Relaxed structures: Pd(001) on MgGa2O4(001) (spinel structure)

The metal film is strained to fit the substrate, and the learned potential PET-MAD placed it. DFT then relaxed the substrate's upper half and the film's two nearest planes, with the rest of the film rigid.

The substrate's slab alone (16 Ga, 8 Mg and 32 O atoms), relaxed in r2SCAN+rVV10:
56
Lattice="5.8832 5.8832 0 -5.8832 5.8832 0 0 0 25.6049" pbc="T T F"
O 0.004 2.979 5.5
O 0.004 5.614 5.52
O -0.006 9.092 5.522
O -0.005 11.727 5.5
O -2.819 3.093 5.712
O 2.822 3.096 5.731
O -3.066 5.73 5.709
O 3.06 5.731 5.735
Mg -1.439 1.466 5.757
Mg 1.44 1.476 5.753
Ga -1.409 4.402 5.764
Ga 1.422 4.412 5.784
Ga -1.426 10.294 5.784
Ga 1.407 10.305 5.764
Mg -0.001 7.354 6.497
O -4.273 4.397 7.688
O -1.611 4.428 7.688
O 1.621 4.428 7.715
O 4.261 4.395 7.716
Ga -2.906 5.873 7.773
Ga 2.908 5.879 7.814
O -4.199 7.348 7.779
O -1.558 7.348 7.798
O 1.556 7.36 7.799
O 4.197 7.361 7.781
Ga -2.91 8.829 7.816
Ga 2.905 8.835 7.774
Mg 0 4.412 8.787
Mg 0 10.296 8.787
Ga -1.467 1.504 9.756
O -2.935 5.97 9.774
O 2.935 6.099 9.793
Ga -4.416 7.321 9.757
Ga -1.461 7.318 9.798
Ga 1.46 7.39 9.798
O -2.936 8.61 9.794
O 2.935 8.739 9.774
O 0.015 0.151 9.858
O -0.016 2.79 9.859
O -0.016 6.023 9.886
O 0.015 8.685 9.886
Mg -2.942 4.413 11.073
O -1.318 1.354 11.842
O 1.317 1.589 11.843
Ga -0.002 2.989 11.79
Mg 2.936 2.972 11.819
Ga 0.009 5.821 11.811
Mg 2.946 5.853 11.819
Ga -0.009 8.887 11.81
Ga 0.001 11.72 11.79
O 1.319 7.23 11.864
O -1.319 7.479 11.863
O -1.205 4.409 12.05
O 1.431 4.408 12.072
O -1.433 10.301 12.072
O 1.203 10.301 12.05

The strained film alone (36 Pd atoms), relaxed in r2SCAN+rVV10:
36
Lattice="5.8832 5.8832 0 -5.8832 5.8832 0 0 0 25.6049" pbc="T T F"
Pd 0.197 1.41 14.25
Pd -1.764 3.372 14.25
Pd 2.158 3.372 14.25
Pd -3.725 5.333 14.25
Pd 0.197 5.333 14.25
Pd 4.119 5.333 14.25
Pd -1.764 7.294 14.25
Pd 2.158 7.294 14.25
Pd 0.197 9.255 14.25
Pd 0.198 3.372 16.144
Pd -1.763 5.333 16.144
Pd 2.159 5.333 16.144
Pd -3.724 7.294 16.144
Pd 0.198 7.294 16.144
Pd 4.12 7.294 16.144
Pd -1.763 9.255 16.144
Pd 2.159 9.255 16.144
Pd 0.198 11.216 16.144
Pd 0.199 1.412 18.047
Pd -1.762 3.374 18.047
Pd 2.16 3.373 18.047
Pd -3.723 5.335 18.047
Pd 0.199 5.335 18.047
Pd 4.121 5.335 18.047
Pd -1.762 7.296 18.047
Pd 2.16 7.296 18.047
Pd 0.199 9.257 18.047
Pd 0.199 3.374 19.993
Pd -1.762 5.335 19.993
Pd 2.16 5.335 19.993
Pd -3.723 7.296 19.993
Pd 0.199 7.296 19.993
Pd 4.121 7.296 19.993
Pd -1.762 9.257 19.993
Pd 2.16 9.257 19.993
Pd 0.199 11.218 19.993
